Relaxed structures from a DFT study of atomic F adsorbed on Ru(0001) precovered with 23.6 B per nm²

They can include metastable forms and reference structures, such as a clean host or a free molecule. Learned potentials proposed many of the starting structures, and made any amorphous part.

A slab (B24FRu64), relaxed in rev-vdW-DF2 with the first 32 atoms held:
89
Lattice="10.8425 0 0 -5.4212 9.3898 0 0 0 25" pbc="T T F"
Ru 0 1.565 6
Ru 2.711 1.565 6
Ru 5.421 1.565 6
Ru 8.132 1.565 6
Ru -1.355 3.912 6
Ru 1.355 3.912 6
Ru 4.066 3.912 6
Ru 6.777 3.912 6
Ru -2.711 6.26 6
Ru 0 6.26 6
Ru 2.711 6.26 6
Ru 5.421 6.26 6
Ru -4.066 8.607 6
Ru -1.355 8.607 6
Ru 1.355 8.607 6
Ru 4.066 8.607 6
Ru 1.355 0.783 8.138
Ru 4.066 0.783 8.138
Ru 6.777 0.783 8.138
Ru 9.487 0.783 8.138
Ru 0 3.13 8.138
Ru 2.711 3.13 8.138
Ru 5.421 3.13 8.138
Ru 8.132 3.13 8.138
Ru -1.355 5.477 8.138
Ru 1.355 5.477 8.138
Ru 4.066 5.477 8.138
Ru 6.777 5.477 8.138
Ru -2.711 7.825 8.138
Ru 0 7.825 8.138
Ru 2.711 7.825 8.138
Ru 5.421 7.825 8.138
Ru 2.691 1.574 10.241
Ru 5.383 1.592 10.206
Ru 8.159 1.573 10.242
Ru -1.357 3.88 10.245
Ru 6.806 3.904 10.247
Ru -2.729 6.247 10.245
Ru 0.001 6.291 10.241
Ru 2.703 6.289 10.224
Ru 5.455 6.275 10.246
Ru -1.348 8.597 10.232
Ru 0.005 1.568 10.261
Ru 1.384 3.906 10.298
Ru 4.041 3.911 10.257
Ru -4.041 8.602 10.288
Ru 1.395 8.585 10.262
Ru 4.053 8.612 10.303
Ru 4.079 0.779 12.34
Ru 6.723 0.779 12.263
Ru 5.376 3.113 12.332
Ru -1.357 5.513 12.34
Ru 1.328 5.479 12.345
Ru 4.067 5.481 12.318
Ru 9.558 0.748 12.442
Ru 1.37 0.812 12.393
Ru 0.016 3.136 12.394
Ru -0.004 7.853 12.401
Ru 6.711 5.476 12.511
Ru -2.721 7.835 12.546
Ru 5.502 7.795 12.482
Ru 8.088 3.06 12.594
Ru 2.703 3.213 12.733
Ru 2.682 7.886 12.729
B 8.073 1.377 13.748
B 2.688 6.101 13.795
B -1.282 3.886 13.886
B 2.687 1.5 13.984
B 6.496 3.885 14.005
B -1.236 6.952 14.031
B 4.448 8.555 13.972
B -1.323 8.621 14.081
B 5.335 0.422 14.195
B 4.313 2.037 14.246
B 8.006 4.563 14.171
B -2.973 6.348 14.151
B 6.954 0.052 14.255
B 0.173 4.561 14.297
B 3.506 4.615 14.274
B 1.8 4.671 14.307
B -4.042 7.98 14.35
B -3.064 9.273 14.308
B 5.171 5.169 14.365
B 6.005 6.557 14.351
B 3.166 9.327 14.47
B 4.924 3.538 14.557
B -1.446 5.42 14.639
B 3.814 0.611 15.207
F 3.768 0.602 16.557

A slab (B24FRu64), relaxed in rev-vdW-DF2 with the first 32 atoms held:
89
Lattice="10.8425 0 0 -5.4212 9.3898 0 0 0 25" pbc="T T F"
Ru 0 1.565 6
Ru 2.711 1.565 6
Ru 5.421 1.565 6
Ru 8.132 1.565 6
Ru -1.355 3.912 6
Ru 1.355 3.912 6
Ru 4.066 3.912 6
Ru 6.777 3.912 6
Ru -2.711 6.26 6
Ru 0 6.26 6
Ru 2.711 6.26 6
Ru 5.421 6.26 6
Ru -4.066 8.607 6
Ru -1.355 8.607 6
Ru 1.355 8.607 6
Ru 4.066 8.607 6
Ru 1.355 0.783 8.138
Ru 4.066 0.783 8.138
Ru 6.777 0.783 8.138
Ru 9.487 0.783 8.138
Ru 0 3.13 8.138
Ru 2.711 3.13 8.138
Ru 5.421 3.13 8.138
Ru 8.132 3.13 8.138
Ru -1.355 5.477 8.138
Ru 1.355 5.477 8.138
Ru 4.066 5.477 8.138
Ru 6.777 5.477 8.138
Ru -2.711 7.825 8.138
Ru 0 7.825 8.138
Ru 2.711 7.825 8.138
Ru 5.421 7.825 8.138
Ru 0.034 1.573 10.212
Ru 2.697 1.571 10.241
Ru 8.128 1.576 10.24
Ru -1.352 3.88 10.237
Ru 6.799 3.903 10.248
Ru -2.729 6.252 10.25
Ru -0.001 6.298 10.232
Ru 2.703 6.289 10.217
Ru 5.405 1.574 10.252
Ru 1.379 3.91 10.279
Ru 4.052 3.897 10.266
Ru 5.456 6.286 10.258
Ru -4.055 8.585 10.301
Ru -1.338 8.595 10.251
Ru 1.387 8.601 10.295
Ru 4.065 8.601 10.261
Ru 9.533 0.822 12.294
Ru -1.355 5.51 12.325
Ru 1.322 5.487 12.322
Ru 4.074 5.47 12.315
Ru 1.338 0.8 12.368
Ru 4.058 0.79 12.374
Ru 6.81 0.812 12.383
Ru 0.012 3.119 12.37
Ru 5.387 3.094 12.379
Ru 8.093 3.071 12.447
Ru 6.704 5.46 12.532
Ru -2.746 7.8 12.536
Ru 5.481 7.819 12.549
Ru -0.008 7.854 12.465
Ru 2.692 7.838 12.637
Ru 2.673 3.24 12.708
B -1.287 3.839 13.842
B 2.685 6.089 13.765
B 2.567 1.551 13.938
B 4.257 8.797 13.852
B 8.396 0.468 13.98
B 6.51 3.842 14.04
B -1.26 6.894 14.027
B 5.389 0.199 14.145
B -1.391 8.546 14.053
B 4.096 2.29 14.212
B 8.012 4.473 14.172
B -2.97 6.293 14.172
B 0.16 4.547 14.273
B 3.509 4.596 14.26
B 1.787 4.691 14.289
B 5.167 5.217 14.33
B -4.037 7.995 14.343
B 1.503 9.172 14.283
B -3.09 9.307 14.317
B 6.044 6.567 14.371
B 4.967 3.594 14.63
B -1.451 5.358 14.627
B 3.848 0.68 14.71
B 2.91 8.413 14.917
F 3.036 7.796 16.11

A slab (B24FRu64), relaxed in rev-vdW-DF2 with the first 32 atoms held:
89
Lattice="10.8425 0 0 -5.4212 9.3898 0 0 0 25" pbc="T T F"
Ru 0 1.565 6
Ru 2.711 1.565 6
Ru 5.421 1.565 6
Ru 8.132 1.565 6
Ru -1.355 3.912 6
Ru 1.355 3.912 6
Ru 4.066 3.912 6
Ru 6.777 3.912 6
Ru -2.711 6.26 6
Ru 0 6.26 6
Ru 2.711 6.26 6
Ru 5.421 6.26 6
Ru -4.066 8.607 6
Ru -1.355 8.607 6
Ru 1.355 8.607 6
Ru 4.066 8.607 6
Ru 1.355 0.783 8.138
Ru 4.066 0.783 8.138
Ru 6.777 0.783 8.138
Ru 9.487 0.783 8.138
Ru 0 3.13 8.138
Ru 2.711 3.13 8.138
Ru 5.421 3.13 8.138
Ru 8.132 3.13 8.138
Ru -1.355 5.477 8.138
Ru 1.355 5.477 8.138
Ru 4.066 5.477 8.138
Ru 6.777 5.477 8.138
Ru -2.711 7.825 8.138
Ru 0 7.825 8.138
Ru 2.711 7.825 8.138
Ru 5.421 7.825 8.138
Ru 5.396 1.595 10.226
Ru 8.116 1.58 10.201
Ru -1.358 3.879 10.248
Ru 6.811 3.898 10.236
Ru -0.006 6.287 10.237
Ru 2.703 6.286 10.21
Ru 5.442 6.266 10.23
Ru 0.032 1.574 10.251
Ru 2.685 1.567 10.25
Ru 1.388 3.913 10.277
Ru 4.048 3.908 10.275
Ru -2.715 6.259 10.254
Ru -4.044 8.619 10.306
Ru -1.356 8.591 10.284
Ru 1.386 8.576 10.282
Ru 4.051 8.585 10.274
Ru 9.535 0.742 12.316
Ru 6.736 0.754 12.287
Ru 1.348 5.498 12.337
Ru 4.116 5.479 12.339
Ru 4.077 0.81 12.364
Ru 0.049 3.137 12.366
Ru 5.388 3.113 12.369
Ru -1.347 5.495 12.352
Ru 5.483 7.764 12.42
Ru 6.746 5.466 12.453
Ru -2.719 7.791 12.548
Ru 0.017 7.851 12.507
Ru 1.275 0.782 12.551
Ru 8.113 3.045 12.576
Ru 2.708 3.25 12.663
Ru 2.73 7.886 12.682
B 8.114 1.349 13.722
B 2.746 6.102 13.786
B 2.705 1.624 13.935
B -1.215 3.816 13.871
B 6.521 3.94 13.976
B 5.047 9.182 14.022
B -1.241 6.91 14.076
B -1.297 8.584 14.123
B 5.587 0.103 14.182
B 4.133 2.554 14.177
B 8.082 4.457 14.211
B -2.855 6.211 14.249
B -4.268 8.422 14.234
B 0.243 4.525 14.275
B 3.628 4.534 14.278
B 1.871 4.711 14.302
B 5.301 5.336 14.261
B 1.789 9.322 14.254
B 3.459 9.332 14.326
B -2.877 9.364 14.295
B 6.306 6.683 14.354
B -1.364 5.335 14.647
B 4.037 0.819 14.651
B 5.094 3.746 15.064
F 5.32 3.529 16.392

A slab (B24FRu64), relaxed in rev-vdW-DF2 with the first 32 atoms held:
89
Lattice="10.8425 0 0 -5.4212 9.3898 0 0 0 25" pbc="T T F"
Ru 0 1.565 6
Ru 2.711 1.565 6
Ru 5.421 1.565 6
Ru 8.132 1.565 6
Ru -1.355 3.912 6
Ru 1.355 3.912 6
Ru 4.066 3.912 6
Ru 6.777 3.912 6
Ru -2.711 6.26 6
Ru 0 6.26 6
Ru 2.711 6.26 6
Ru 5.421 6.26 6
Ru -4.066 8.607 6
Ru -1.355 8.607 6
Ru 1.355 8.607 6
Ru 4.066 8.607 6
Ru 1.355 0.783 8.138
Ru 4.066 0.783 8.138
Ru 6.777 0.783 8.138
Ru 9.487 0.783 8.138
Ru 0 3.13 8.138
Ru 2.711 3.13 8.138
Ru 5.421 3.13 8.138
Ru 8.132 3.13 8.138
Ru -1.355 5.477 8.138
Ru 1.355 5.477 8.138
Ru 4.066 5.477 8.138
Ru 6.777 5.477 8.138
Ru -2.711 7.825 8.138
Ru 0 7.825 8.138
Ru 2.711 7.825 8.138
Ru 5.421 7.825 8.138
Ru 0.024 1.555 10.232
Ru 5.398 1.603 10.221
Ru 8.131 1.582 10.189
Ru -1.353 3.9 10.223
Ru 4.057 3.91 10.238
Ru 0.015 6.282 10.246
Ru 2.691 6.265 10.227
Ru 2.696 1.567 10.258
Ru 1.379 3.919 10.264
Ru 6.809 3.914 10.277
Ru -2.738 6.264 10.264
Ru 5.433 6.256 10.276
Ru -4.036 8.605 10.314
Ru -1.366 8.582 10.262
Ru 1.38 8.594 10.263
Ru 4.068 8.586 10.275
Ru 9.554 0.738 12.31
Ru 6.749 0.787 12.264
Ru 0.019 3.112 12.315
Ru 4.092 0.789 12.358
Ru 5.415 3.13 12.435
Ru -1.327 5.517 12.369
Ru 1.345 5.526 12.393
Ru 4.05 5.485 12.378
Ru 0.015 7.864 12.448
Ru 5.439 7.771 12.49
Ru 1.275 0.756 12.556
Ru 2.644 3.148 12.577
Ru 8.197 3.062 12.571
Ru 6.76 5.399 12.624
Ru -2.72 7.786 12.599
Ru 2.691 7.955 12.583
B 8.132 1.384 13.708
B 2.687 6.388 13.849
B 2.735 1.579 13.904
B 4.308 2.306 14.036
B 6.721 3.585 14.035
B 1.011 3.932 13.963
B 4.054 3.969 14
B -0.773 4.063 14.007
B -2.508 4.54 13.974
B 5.183 6.119 14.072
B -1.118 6.924 14.112
B -1.262 8.579 14.121
B 5.043 9.31 14.089
B 5.6 0.122 14.17
B 1.794 9.376 14.241
B 2.37 4.754 14.305
B -2.786 6.18 14.308
B 6.615 6.96 14.281
B 3.439 9.338 14.305
B -2.832 9.358 14.341
B -4.316 8.674 14.356
B 4.056 0.784 14.692
B -1.349 5.435 14.746
B 3.829 5.46 14.716
F 6.548 3.429 15.363

A slab (B24Ru64), relaxed in rev-vdW-DF2 with the first 32 atoms held:
88
Lattice="10.8425 0 0 -5.4212 9.3898 0 0 0 25" pbc="T T F"
Ru 0 1.565 6
Ru 2.711 1.565 6
Ru 5.421 1.565 6
Ru 8.132 1.565 6
Ru -1.355 3.912 6
Ru 1.355 3.912 6
Ru 4.066 3.912 6
Ru 6.777 3.912 6
Ru -2.711 6.26 6
Ru 0 6.26 6
Ru 2.711 6.26 6
Ru 5.421 6.26 6
Ru -4.066 8.607 6
Ru -1.355 8.607 6
Ru 1.355 8.607 6
Ru 4.066 8.607 6
Ru 1.355 0.783 8.138
Ru 4.066 0.783 8.138
Ru 6.777 0.783 8.138
Ru 9.487 0.783 8.138
Ru 0 3.13 8.138
Ru 2.711 3.13 8.138
Ru 5.421 3.13 8.138
Ru 8.132 3.13 8.138
Ru -1.355 5.477 8.138
Ru 1.355 5.477 8.138
Ru 4.066 5.477 8.138
Ru 6.777 5.477 8.138
Ru -2.711 7.825 8.138
Ru 0 7.825 8.138
Ru 2.711 7.825 8.138
Ru 5.421 7.825 8.138
Ru 0.02 1.568 10.227
Ru 2.688 1.577 10.236
Ru -1.349 3.881 10.248
Ru -0.008 6.292 10.247
Ru 2.711 6.258 10.203
Ru 1.35 8.62 10.25
Ru 4.092 8.62 10.236
Ru 5.411 1.57 10.261
Ru 8.133 1.576 10.267
Ru 1.379 3.909 10.279
Ru 4.048 3.9 10.266
Ru 6.801 3.896 10.253
Ru -2.718 6.252 10.25
Ru 5.457 6.277 10.262
Ru -4.052 8.59 10.291
Ru -1.332 8.597 10.255
Ru -1.349 5.514 12.338
Ru 1.378 5.533 12.343
Ru 4.048 5.503 12.341
Ru 2.703 7.808 12.296
Ru 1.337 0.802 12.361
Ru 4.057 0.796 12.374
Ru 6.805 0.818 12.447
Ru 9.522 0.799 12.357
Ru 0.014 3.112 12.377
Ru 5.385 3.099 12.377
Ru 8.09 3.07 12.449
Ru 6.712 5.454 12.527
Ru -2.737 7.8 12.523
Ru 0.023 7.831 12.547
Ru 5.498 7.792 12.512
Ru 2.67 3.254 12.715
B -1.286 3.831 13.842
B 4.2 8.573 13.828
B 8.288 0.099 13.937
B 2.559 1.554 13.931
B 6.508 3.831 14.042
B 2.698 6.258 14.04
B 5.375 0.237 14.07
B -1.268 6.89 14.062
B -1.409 8.539 14.082
B 4.067 2.318 14.22
B 8.01 4.459 14.179
B -2.967 6.285 14.161
B 1.367 8.816 14.166
B 0.16 4.567 14.255
B 3.497 4.616 14.262
B 1.79 4.744 14.291
B 5.14 5.236 14.334
B -4.021 7.984 14.33
B -3.094 9.308 14.308
B 6.046 6.566 14.362
B 2.754 7.892 14.541
B 4.965 3.606 14.631
B -1.458 5.345 14.638
B 3.85 0.691 14.7
